Relaxed structures: Fm-3m AgBr(100) on P63/mmc CuAlO2(10-10)

4 cells of AgBr(100) on 2 of CuAlO2(10-10), with [001] along [1-210]; the film is strained by −1.3% and −1.6% in the plane and +1.7% along its normal. The learned potential PET-MAD placed the film on the substrate, for up to three pairs of terminations. DFT then relaxed up to 6 Å on each side of the interface, with the rest of the substrate held and the rest of the film rigid, and the same atoms of each slab alone.

The interface (32 Ag, 32 Al, 32 Br, 32 Cu and 64 O atoms), relaxed in r2SCAN+rVV10:
192
Lattice="5.667 0 0 0 11.297 0 0 0 56" pbc="T T F"
O 0 0.961 7.087
O 2.833 0.961 7.087
Cu 0 2.819 7.058
Cu 2.834 2.819 7.058
O 2.831 4.678 7.088
O 5.665 4.678 7.088
Al 1.416 0.203 7.905
Al 4.25 0.203 7.905
Al 1.415 5.437 7.904
Al 4.249 5.437 7.904
O 2.831 6.596 8.614
O 5.665 6.596 8.614
O 2.833 10.343 8.617
O 5.666 10.343 8.617
Cu 2.831 8.469 8.715
Cu 5.665 8.469 8.715
O 1.417 0.965 9.592
O 4.251 0.965 9.592
Cu 1.416 2.822 9.59
Cu 4.249 2.822 9.59
O 1.416 4.679 9.593
O 4.249 4.679 9.593
Al 2.833 5.67 10.351
Al 5.666 5.67 10.351
Al 0 11.273 10.351
Al 2.833 11.273 10.351
O 1.416 6.624 11.164
O 4.25 6.624 11.164
Cu 1.418 8.472 11.156
Cu 4.251 8.472 11.156
O 1.417 10.319 11.165
O 4.251 10.319 11.165
O 0 0.956 11.997
O 2.834 0.956 11.997
Cu 0.001 2.824 11.993
Cu 2.834 2.824 11.993
O 2.833 4.691 11.996
O 5.666 4.691 11.996
Al 1.417 0 12.813
Al 4.25 0 12.813
Al 1.417 5.649 12.813
Al 4.25 5.649 12.813
O 0 6.611 13.631
O 2.834 6.611 13.631
Cu 0 8.473 13.631
Cu 2.834 8.473 13.631
O 0 10.334 13.631
O 2.834 10.334 13.631
O 1.417 0.963 14.449
O 4.25 0.963 14.449
Cu 1.417 2.824 14.449
Cu 4.25 2.824 14.449
O 1.417 4.686 14.449
O 4.25 4.686 14.449
Al 0 0 15.267
Al 2.834 0 15.267
Al 0 5.649 15.267
Al 2.834 5.649 15.267
O 1.417 6.611 16.085
O 4.25 6.611 16.085
Cu 1.417 8.473 16.085
Cu 4.25 8.473 16.085
O 1.417 10.334 16.085
O 4.25 10.334 16.085
O 0 0.963 16.903
O 2.834 0.963 16.903
Cu 0 2.824 16.903
Cu 2.834 2.824 16.903
O 0 4.686 16.903
O 2.834 4.686 16.903
Al 1.417 0 17.721
Al 4.25 0 17.721
Al 1.417 5.649 17.721
Al 4.25 5.649 17.721
O 0 6.611 18.539
O 2.834 6.611 18.539
Cu 0 8.473 18.539
Cu 2.834 8.473 18.539
O 0 10.334 18.539
O 2.834 10.334 18.539
O 1.417 0.963 19.357
O 4.25 0.963 19.357
Cu 1.417 2.824 19.357
Cu 4.25 2.824 19.357
O 1.417 4.686 19.357
O 4.25 4.686 19.357
Al 0 0 20.175
Al 2.834 0 20.175
Al 0 5.649 20.175
Al 2.834 5.649 20.175
O 1.418 6.607 20.993
O 4.249 6.607 20.992
Cu 1.417 8.473 20.993
Cu 4.25 8.473 20.993
O 1.416 10.339 20.993
O 4.251 10.339 20.993
O 0 0.977 21.823
O 2.834 0.973 21.824
Cu 0.001 2.828 21.833
Cu 2.834 2.823 21.833
O 0.001 4.678 21.826
O 2.834 4.673 21.824
Al 1.416 0.022 22.633
Al 4.252 0.022 22.634
Al 1.419 5.629 22.637
Al 4.248 5.629 22.636
O 2.835 6.602 23.416
O 5.666 6.63 23.393
Cu 0 8.488 23.39
Cu 2.834 8.459 23.394
O 0.002 10.345 23.411
O 2.833 10.319 23.395
Cu 1.416 2.826 24.272
Cu 4.251 2.827 24.273
O 1.429 0.958 24.352
O 4.238 0.959 24.351
O 1.403 4.694 24.354
O 4.263 4.695 24.355
Al 0.001 5.849 25.058
Al 2.833 5.765 25.098
Al 2.835 11.103 25.059
Al 0 11.18 25.085
O 1.426 6.63 25.855
O 4.242 6.617 25.875
Cu 1.42 8.482 25.911
Cu 4.253 8.473 25.911
O 1.406 10.34 25.877
O 4.262 10.326 25.857
Br 5.591 1.543 27.643
Br 2.767 4.174 27.637
Ag 2.874 7.246 28.131
Ag 0.042 9.775 28.137
Ag 2.639 1.484 28.443
Ag 5.468 4.272 28.43
Br 0.065 7.018 28.737
Br 2.898 10.026 28.733
Ag 0.335 1.401 30.677
Ag 3.154 4.334 31.093
Br 3.139 1.608 31.177
Br 0.3 4.113 31.164
Br 2.974 7.008 31.245
Br 0.151 10.066 31.258
Ag 0.144 7.146 31.428
Ag 2.989 9.918 31.427
Br 0.215 1.468 34.152
Ag 3.048 1.468 34.152
Ag 0.215 4.293 34.152
Br 3.048 4.293 34.152
Br 0.215 7.117 34.152
Ag 3.048 7.117 34.152
Ag 0.215 9.941 34.152
Br 3.048 9.941 34.152
Ag 0.215 1.468 37.07
Br 3.048 1.468 37.07
Br 0.215 4.293 37.07
Ag 3.048 4.293 37.07
Ag 0.215 7.117 37.07
Br 3.048 7.117 37.07
Br 0.215 9.941 37.07
Ag 3.048 9.941 37.07
Br 0.215 1.468 39.988
Ag 3.048 1.468 39.988
Ag 0.215 4.293 39.988
Br 3.048 4.293 39.988
Br 0.215 7.117 39.988
Ag 3.048 7.117 39.988
Ag 0.215 9.941 39.988
Br 3.048 9.941 39.988
Ag 0.215 1.468 42.906
Br 3.048 1.468 42.906
Br 0.215 4.293 42.906
Ag 3.048 4.293 42.906
Ag 0.215 7.117 42.906
Br 3.048 7.117 42.906
Br 0.215 9.941 42.906
Ag 3.048 9.941 42.906
Br 0.221 1.469 45.761
Br 3.055 4.294 45.761
Br 0.221 7.118 45.761
Br 3.055 9.942 45.761
Ag 3.05 1.468 46.042
Ag 0.217 4.292 46.042
Ag 3.05 7.116 46.042
Ag 0.217 9.94 46.042
Ag 0.224 1.476 48.553
Ag 3.058 4.301 48.553
Ag 0.224 7.125 48.553
Ag 3.058 9.949 48.553
Br 3.059 1.479 48.917
Br 0.225 4.303 48.917
Br 3.059 7.127 48.917
Br 0.225 9.952 48.917

The strained slab of Fm-3m AgBr(100) alone (32 Ag and 32 Br atoms), relaxed in r2SCAN+rVV10:
64
Lattice="5.667 0 0 0 11.297 0 0 0 34.56" pbc="T T F"
Br 0.745 1.996 6.909
Br 3.591 4.816 6.903
Br 0.755 7.64 6.919
Br 3.563 10.461 6.973
Ag 3.657 2.072 7.444
Ag 0.842 4.897 7.447
Ag 0.799 10.546 7.43
Ag 3.677 7.714 7.452
Ag 0.198 1.431 9.688
Ag 3.029 4.262 9.681
Ag 0.209 7.082 9.706
Ag 3.067 9.917 9.812
Br 3.051 1.469 10.09
Br 0.214 4.273 10.082
Br 3.059 7.091 10.085
Br 0.244 9.925 10.087
Br 0.252 1.479 12.937
Ag 3.085 1.479 12.937
Ag 0.252 4.303 12.937
Br 3.085 4.303 12.937
Br 0.252 7.128 12.937
Ag 3.085 7.128 12.937
Ag 0.252 9.952 12.937
Br 3.085 9.952 12.937
Ag 0.252 1.479 15.855
Br 3.085 1.479 15.855
Br 0.252 4.303 15.855
Ag 3.085 4.303 15.855
Ag 0.252 7.128 15.855
Br 3.085 7.128 15.855
Br 0.252 9.952 15.855
Ag 3.085 9.952 15.855
Br 0.252 1.479 18.773
Ag 3.085 1.479 18.773
Ag 0.252 4.303 18.773
Br 3.085 4.303 18.773
Br 0.252 7.128 18.773
Ag 3.085 7.128 18.773
Ag 0.252 9.952 18.773
Br 3.085 9.952 18.773
Ag 0.252 1.479 21.691
Br 3.085 1.479 21.691
Br 0.252 4.303 21.691
Ag 3.085 4.303 21.691
Ag 0.252 7.128 21.691
Br 3.085 7.128 21.691
Br 0.252 9.952 21.691
Ag 3.085 9.952 21.691
Br 0.258 1.48 24.545
Br 3.092 4.304 24.545
Br 0.258 7.129 24.545
Br 3.092 9.953 24.545
Ag 3.087 1.478 24.827
Ag 0.254 4.302 24.827
Ag 3.087 7.127 24.827
Ag 0.254 9.951 24.827
Ag 0.261 1.487 27.338
Ag 3.095 4.311 27.338
Ag 0.261 7.136 27.338
Ag 3.095 9.96 27.338
Br 3.096 1.49 27.702
Br 0.262 4.314 27.702
Br 3.096 7.138 27.702
Br 0.262 9.962 27.702
